Relaxed structures from a DFT study of Ru at the coincidence interface of Cu(111) with N-terminated TiN(111)

They can include metastable forms and reference structures, such as a clean host or a free molecule. Learned potentials proposed many of the starting structures, and made any amorphous part.

A slab (Cu83N36RuTi27), relaxed in r2SCAN with the first 30 atoms held:
147
Lattice="7.5849 4.3791 0 -7.5849 4.3791 0 0 0 34.14" pbc="T T F"
Ti -0.851 1.46 12.562
Ti -3.37 2.925 12.562
Ti 1.687 2.925 12.562
Ti -5.908 4.39 12.562
Ti -0.851 4.39 12.562
Ti 4.206 4.39 12.562
Ti -3.38 5.839 12.562
Ti 1.677 5.839 12.562
Ti -0.842 7.304 12.562
N -5.062 2.925 13.506
N -0.005 2.925 13.506
N 5.052 2.925 13.506
N -0.005 0.006 13.638
N -2.534 1.465 13.649
N 2.523 1.465 13.649
N -2.534 4.385 13.638
N 2.523 4.385 13.638
N -0.005 5.844 13.649
Cu -1.256 0.756 15.253
Cu -2.558 2.927 15.253
Cu 2.499 2.927 15.253
Cu -6.316 5.093 15.253
Cu -3.784 5.134 15.253
Cu -1.259 5.093 15.253
Cu 1.273 5.135 15.253
Cu 3.798 5.093 15.253
Cu -0.029 7.306 15.253
Cu -5.062 2.925 15.401
Cu -0.005 2.925 15.401
Cu 5.052 2.925 15.401
N -0.005 0.006 6.501
N -2.534 1.465 6.501
N 2.523 1.465 6.502
N -5.062 2.925 6.501
N -0.005 2.925 6.502
N 5.051 2.925 6.501
N -2.534 4.385 6.501
N 2.523 4.385 6.501
N -0.005 5.845 6.501
Ti 0.837 1.466 7.309
Ti -1.691 2.925 7.309
Ti 3.366 2.925 7.309
Ti -4.219 4.385 7.309
Ti 0.838 4.385 7.309
Ti 5.894 4.385 7.309
Ti -1.691 5.845 7.309
Ti 3.366 5.845 7.309
Ti 0.838 7.305 7.309
N -0.848 1.465 8.846
N -3.376 2.925 8.846
N 1.681 2.925 8.845
N -5.905 4.385 8.846
N -0.848 4.385 8.845
N 4.208 4.385 8.846
N -3.377 5.844 8.845
N 1.68 5.844 8.846
N -0.847 7.304 8.846
Ti -0.005 0.005 9.992
Ti -2.533 1.465 9.992
Ti 2.523 1.465 9.992
Ti -5.061 2.924 9.993
Ti -0.004 2.924 9.993
Ti 5.052 2.924 9.993
Ti -2.533 4.384 9.992
Ti 2.524 4.384 9.992
Ti -0.005 5.844 9.991
N 0.838 1.465 11.237
N -1.691 2.925 11.236
N 3.366 2.925 11.236
N -4.219 4.384 11.236
N 0.838 4.384 11.236
N 5.894 4.384 11.236
N -1.69 5.844 11.236
N 3.366 5.844 11.236
N 0.838 7.303 11.236
Cu -0.007 0.004 17.308
Cu -2.535 4.382 17.308
Cu 2.523 4.383 17.306
Cu -1.282 2.195 17.353
Cu 1.264 2.182 17.353
Cu 3.773 2.195 17.352
Cu -5.054 4.394 17.354
Cu 0.001 4.394 17.352
Cu 5.058 4.393 17.354
Cu -1.264 6.563 17.354
Cu 1.246 6.572 17.353
Cu 3.791 6.563 17.354
Cu -2.533 1.464 19.422
Cu -0.008 1.458 19.408
Cu 2.521 1.463 19.422
Cu -3.795 3.654 19.412
Cu -1.274 3.656 19.408
Cu 1.262 3.654 19.406
Cu 3.782 3.656 19.407
Cu 6.318 3.654 19.412
Cu -2.539 5.838 19.407
Cu -0.007 5.842 19.422
Cu 2.521 5.837 19.408
Cu 1.254 8.032 19.407
Cu -1.263 0.735 21.481
Cu 1.26 0.73 21.478
Cu -2.529 2.927 21.481
Cu -0.003 2.924 21.47
Cu 2.525 2.925 21.477
Cu 5.05 2.927 21.473
Cu -3.799 5.114 21.482
Cu -1.271 5.115 21.478
Cu 1.262 5.113 21.477
Cu 3.79 5.114 21.477
Cu -0.004 7.3 21.482
Cu 2.526 7.298 21.474
Cu -3.791 2.196 23.542
Cu -1.265 2.195 23.546
Cu 1.26 2.186 23.536
Cu 3.788 2.195 23.545
Cu -5.061 4.377 23.542
Cu -2.536 4.387 23.543
Cu -0.01 4.387 23.535
Cu 2.532 4.387 23.536
Cu 5.058 4.387 23.542
Cu 7.583 4.377 23.544
Cu -1.274 6.575 23.542
Cu 1.261 6.571 23.545
Cu -0.018 1.44 25.608
Cu -2.529 1.465 25.605
Cu -6.324 3.651 25.605
Cu -3.794 3.652 25.602
Cu -1.295 3.652 25.608
Cu 3.817 3.653 25.608
Cu 6.317 3.655 25.603
Cu -5.045 5.819 25.607
Cu -2.534 5.844 25.605
Cu -0.017 5.869 25.607
Cu 2.539 5.867 25.608
Ru 1.261 3.654 25.656
Cu 1.259 0.727 27.647
Cu -1.274 5.114 27.647
Cu 3.792 5.114 27.649
Cu -5.064 2.938 27.655
Cu -2.545 2.912 27.656
Cu -0.032 2.906 27.69
Cu 2.55 2.906 27.688
Cu -3.783 5.106 27.653
Cu 1.258 5.143 27.689
Cu 6.301 5.107 27.657
Cu -2.521 7.292 27.655
Cu -0.003 7.317 27.654

A slab (Cu83N36RuTi27), relaxed in r2SCAN with the first 30 atoms held:
147
Lattice="7.5849 4.3791 0 -7.5849 4.3791 0 0 0 34.14" pbc="T T F"
Ti -0.851 1.46 12.562
Ti -3.37 2.925 12.562
Ti 1.687 2.925 12.562
Ti -5.908 4.39 12.562
Ti -0.851 4.39 12.562
Ti 4.206 4.39 12.562
Ti -3.38 5.839 12.562
Ti 1.677 5.839 12.562
Ti -0.842 7.304 12.562
N -5.062 2.925 13.506
N -0.005 2.925 13.506
N 5.052 2.925 13.506
N -0.005 0.006 13.638
N -2.534 1.465 13.649
N 2.523 1.465 13.649
N -2.534 4.385 13.638
N 2.523 4.385 13.638
N -0.005 5.844 13.649
Cu -1.256 0.756 15.253
Cu -2.558 2.927 15.253
Cu 2.499 2.927 15.253
Cu -6.316 5.093 15.253
Cu -3.784 5.134 15.253
Cu -1.259 5.093 15.253
Cu 1.273 5.135 15.253
Cu 3.798 5.093 15.253
Cu -0.029 7.306 15.253
Cu -5.062 2.925 15.401
Cu -0.005 2.925 15.401
Cu 5.052 2.925 15.401
Ru 1.681 2.925 5.519
N -0.022 2.925 6.377
N 2.532 4.4 6.378
N -5.053 5.83 6.378
N 0.009 0.031 6.51
N -2.533 1.464 6.499
N -5.063 2.925 6.5
N 5.023 2.925 6.511
N -2.533 4.386 6.499
N 0.009 5.82 6.51
Ti -1.681 2.925 7.325
Ti -4.223 4.392 7.325
Ti 5.89 4.393 7.332
Ti -1.695 5.837 7.332
Ti 3.362 5.837 7.325
Ti 0.847 7.304 7.332
Ti 0.809 1.415 7.444
Ti 3.424 2.925 7.445
Ti 0.809 4.435 7.444
N -0.843 1.465 8.81
N -3.375 2.925 8.788
N 1.681 2.925 8.824
N -5.908 4.391 8.81
N -0.842 4.385 8.81
N 4.205 4.381 8.81
N -3.38 5.848 8.81
N 1.677 5.838 8.81
N -0.847 7.305 8.827
Ti -2.531 1.461 9.997
Ti 2.522 1.468 10.025
Ti -5.066 2.925 9.999
Ti -0.001 2.925 10.025
Ti 5.058 2.924 10.009
Ti -2.531 4.388 9.997
Ti 2.521 4.381 10.024
Ti 7.577 4.378 10.007
Ti -0.008 5.85 10.008
N 0.837 1.464 11.242
N -1.694 2.924 11.23
N 3.368 2.924 11.241
N -4.216 4.38 11.23
N 0.837 4.385 11.241
N 5.893 4.386 11.238
N -1.691 5.843 11.238
N 3.369 5.848 11.231
N 0.84 7.304 11.238
Cu -0.006 0.005 17.307
Cu -2.534 4.384 17.306
Cu 2.523 4.384 17.308
Cu -1.283 2.195 17.353
Cu 1.264 2.183 17.354
Cu 3.774 2.195 17.354
Cu -5.055 4.395 17.353
Cu 0.002 4.395 17.353
Cu 5.058 4.394 17.354
Cu -1.264 6.562 17.353
Cu 1.246 6.574 17.352
Cu 3.792 6.563 17.353
Cu -2.536 1.464 19.422
Cu -0.008 1.459 19.408
Cu 2.522 1.465 19.425
Cu -6.33 3.658 19.406
Cu -3.793 3.657 19.407
Cu -1.272 3.656 19.407
Cu 1.264 3.655 19.41
Cu 3.782 3.656 19.41
Cu 6.319 3.654 19.407
Cu -2.536 5.838 19.408
Cu -0.004 5.843 19.422
Cu 2.521 5.839 19.408
Cu 1.258 0.737 21.481
Cu -5.061 2.928 21.466
Cu -2.532 2.925 21.476
Cu -0.003 2.923 21.472
Cu 2.524 2.925 21.486
Cu 5.051 2.923 21.472
Cu -3.795 5.115 21.481
Cu -1.267 5.112 21.476
Cu 1.263 5.114 21.481
Cu 3.785 5.113 21.481
Cu 6.314 5.112 21.475
Cu -0.004 7.305 21.476
Cu -0.008 0.007 23.538
Cu -3.799 2.198 23.537
Cu -1.267 2.192 23.537
Cu -5.06 4.393 23.541
Cu -2.528 4.386 23.539
Cu 0.004 4.38 23.541
Cu 5.047 4.38 23.541
Cu -1.267 6.571 23.537
Cu 1.265 6.577 23.537
Cu 1.263 2.197 23.551
Cu 3.788 2.197 23.552
Cu 2.525 4.382 23.553
Cu -2.531 1.463 25.586
Cu 0.006 1.471 25.598
Cu 2.526 1.489 25.637
Cu 1.283 3.644 25.638
Cu 3.77 3.644 25.636
Cu -6.321 3.657 25.588
Cu -3.798 3.657 25.588
Cu -1.263 3.656 25.588
Cu 6.315 3.656 25.588
Cu -2.54 5.849 25.598
Cu -0.002 5.842 25.587
Cu 2.525 5.835 25.598
Cu -5.061 2.927 27.637
Cu -2.532 2.924 27.642
Cu -0.027 2.923 27.608
Cu -6.338 5.093 27.608
Cu -3.783 5.094 27.61
Cu -1.266 5.112 27.637
Cu 1.249 5.135 27.61
Cu 3.799 5.135 27.607
Cu 6.314 5.112 27.634
Cu -2.509 7.302 27.608
Cu -0.004 7.303 27.642

A slab (Cu83N36RuTi27, net moment 1.1 μB), relaxed in r2SCAN with the first 30 atoms held:
147
Lattice="7.5849 4.3791 0 -7.5849 4.3791 0 0 0 34.14" pbc="T T F"
Ti -0.851 1.46 12.562
Ti -3.37 2.925 12.562
Ti 1.687 2.925 12.562
Ti -5.908 4.39 12.562
Ti -0.851 4.39 12.562
Ti 4.206 4.39 12.562
Ti -3.38 5.839 12.562
Ti 1.677 5.839 12.562
Ti -0.842 7.304 12.562
N -5.062 2.925 13.506
N -0.005 2.925 13.506
N 5.052 2.925 13.506
N -0.005 0.006 13.638
N -2.534 1.465 13.649
N 2.523 1.465 13.649
N -2.534 4.385 13.638
N 2.523 4.385 13.638
N -0.005 5.844 13.649
Cu -1.256 0.756 15.253
Cu -2.558 2.927 15.253
Cu 2.499 2.927 15.253
Cu -6.316 5.093 15.253
Cu -3.784 5.134 15.253
Cu -1.259 5.093 15.253
Cu 1.273 5.135 15.253
Cu 3.798 5.093 15.253
Cu -0.029 7.306 15.253
Cu -5.062 2.925 15.401
Cu -0.005 2.925 15.401
Cu 5.052 2.925 15.401
N -0.005 0.006 6.501
N -2.534 1.466 6.501
N 2.523 1.466 6.501
N -5.062 2.925 6.501
N -0.006 2.925 6.501
N 5.051 2.925 6.501
N -2.534 4.385 6.501
N 2.523 4.385 6.501
N -0.006 5.845 6.501
Ti 0.837 1.466 7.309
Ti -1.691 2.925 7.309
Ti 3.366 2.925 7.309
Ti -4.219 4.385 7.309
Ti 0.837 4.385 7.308
Ti 5.894 4.385 7.309
Ti -1.691 5.845 7.309
Ti 3.365 5.845 7.309
Ti 0.837 7.305 7.308
N -0.849 1.465 8.846
N -3.376 2.925 8.846
N 1.681 2.925 8.845
N -5.905 4.386 8.846
N -0.848 4.386 8.845
N 4.208 4.386 8.846
N -3.377 5.844 8.846
N 1.68 5.844 8.845
N -0.847 7.305 8.846
Ti -0.005 0.005 9.991
Ti -2.533 1.465 9.992
Ti 2.523 1.465 9.992
Ti -5.062 2.925 9.993
Ti -0.005 2.925 9.993
Ti 5.051 2.925 9.993
Ti -2.533 4.385 9.991
Ti 2.523 4.385 9.991
Ti -0.005 5.844 9.992
N 0.838 1.465 11.236
N -1.69 2.925 11.236
N 3.366 2.925 11.236
N -4.219 4.385 11.236
N 0.837 4.385 11.236
N 5.894 4.385 11.236
N -1.69 5.844 11.236
N 3.366 5.845 11.236
N 0.838 7.304 11.236
Cu -0.006 0.006 17.307
Cu -2.533 4.385 17.308
Cu 2.523 4.384 17.306
Cu -1.283 2.195 17.353
Cu 1.265 2.185 17.352
Cu 3.774 2.196 17.352
Cu -5.055 4.395 17.353
Cu 0.002 4.396 17.353
Cu 5.058 4.396 17.353
Cu -1.263 6.563 17.354
Cu 1.247 6.576 17.354
Cu 3.792 6.564 17.354
Cu -2.533 1.467 19.424
Cu -0.005 1.462 19.408
Cu 2.523 1.466 19.421
Cu -6.329 3.659 19.409
Cu -3.792 3.657 19.409
Cu -1.273 3.659 19.408
Cu 1.263 3.658 19.407
Cu 3.786 3.66 19.407
Cu 6.321 3.658 19.409
Cu -2.536 5.842 19.408
Cu -0.005 5.846 19.423
Cu 2.522 5.84 19.408
Cu -1.262 0.74 21.48
Cu 1.262 0.736 21.479
Cu -5.058 2.925 21.471
Cu -2.53 2.93 21.483
Cu -0.003 2.93 21.47
Cu 2.527 2.929 21.471
Cu 5.056 2.929 21.47
Cu -3.794 5.115 21.478
Cu -1.27 5.12 21.479
Cu 1.261 5.118 21.478
Cu 3.791 5.118 21.479
Cu -0.001 7.308 21.483
Cu 0.004 0.013 23.55
Cu -3.792 2.196 23.548
Cu -1.26 2.203 23.549
Cu 1.262 2.199 23.53
Cu 3.795 2.2 23.531
Cu -5.055 4.384 23.542
Cu -0.004 4.393 23.541
Cu 2.528 4.392 23.532
Cu 5.062 4.392 23.541
Cu -1.267 6.583 23.548
Cu 1.265 6.577 23.549
Cu -2.531 4.391 23.55
Cu -2.524 1.471 25.609
Cu 0.006 1.474 25.613
Cu 2.528 1.462 25.581
Cu -6.319 3.656 25.61
Cu -3.794 3.656 25.609
Cu -1.268 3.664 25.61
Cu 1.255 3.665 25.582
Cu 3.8 3.664 25.582
Cu 6.324 3.664 25.609
Cu 2.528 5.842 25.612
Cu -2.534 5.853 25.612
Cu -0.004 5.851 25.608
Cu -2.53 2.929 27.648
Ru 2.526 2.929 27.639
Cu -0.003 7.309 27.648
Cu -1.26 0.743 27.657
Cu -5.058 2.923 27.656
Cu -0.021 2.936 27.673
Cu 5.074 2.935 27.673
Cu -6.327 5.099 27.672
Cu -3.789 5.098 27.671
Cu -1.272 5.123 27.656
Cu 1.247 5.133 27.672
Cu 3.805 5.133 27.674
